Relaxed structures: P63/mmc La(0001) on R-3m Bi(0001)

13 cells of La(0001) on 9 of Bi(0001), with [52-70] along [1-210]; the film is strained by +0.4% and +0.4% in the plane and −0.2% along its normal. The learned potential PET-MAD placed the film on the substrate, for up to three pairs of terminations. DFT then relaxed up to 6 Å on each side of the interface, with the rest of the substrate held and the rest of the film rigid, and the same atoms of each slab alone.

The strained slab of P63/mmc La(0001) alone (La52), relaxed in r2SCAN+rVV10:
52
Lattice="13.5711 0 0 -6.7855 11.7529 0 0 0 22.4" pbc="T T F"
La -0.244 8.495 6.841
La 7.589 0.396 6.856
La 11.218 1.282 6.854
La 1.324 2.19 6.862
La 4.979 3.08 6.864
La 8.628 3.967 6.852
La -1.3 4.897 6.863
La 2.353 5.792 6.856
La 6.008 6.706 6.851
La -3.906 7.638 6.86
La 3.396 9.415 6.867
La 7.085 10.291 6.852
La -2.892 11.216 6.856
La -0.28 0.672 9.684
La 3.378 1.578 9.7
La 7.028 2.491 9.719
La 10.681 3.386 9.704
La 0.768 4.289 9.706
La 4.416 5.202 9.7
La 8.074 6.098 9.688
La -1.844 7.011 9.701
La 1.805 7.905 9.705
La 5.469 8.814 9.697
La -4.457 9.722 9.719
La -0.798 10.619 9.681
La 2.85 11.528 9.703
La 7.58 0.389 12.779
La 11.233 1.293 12.779
La 1.316 2.197 12.779
La 4.97 3.101 12.779
La 8.624 4.005 12.779
La -1.294 4.909 12.779
La 2.36 5.813 12.779
La 6.014 6.717 12.779
La -3.904 7.621 12.779
La -0.25 8.525 12.779
La 3.404 9.429 12.779
La 7.058 10.333 12.779
La -2.86 11.237 12.779
La 1.834 0.09 15.536
La 5.488 0.994 15.536
La 9.142 1.898 15.536
La -0.776 2.802 15.536
La 2.878 3.706 15.536
La 6.532 4.61 15.536
La 10.186 5.514 15.536
La 0.268 6.418 15.536
La 3.922 7.322 15.536
La 7.576 8.226 15.536
La -2.341 9.13 15.536
La 1.312 10.035 15.536
La 4.966 10.939 15.536
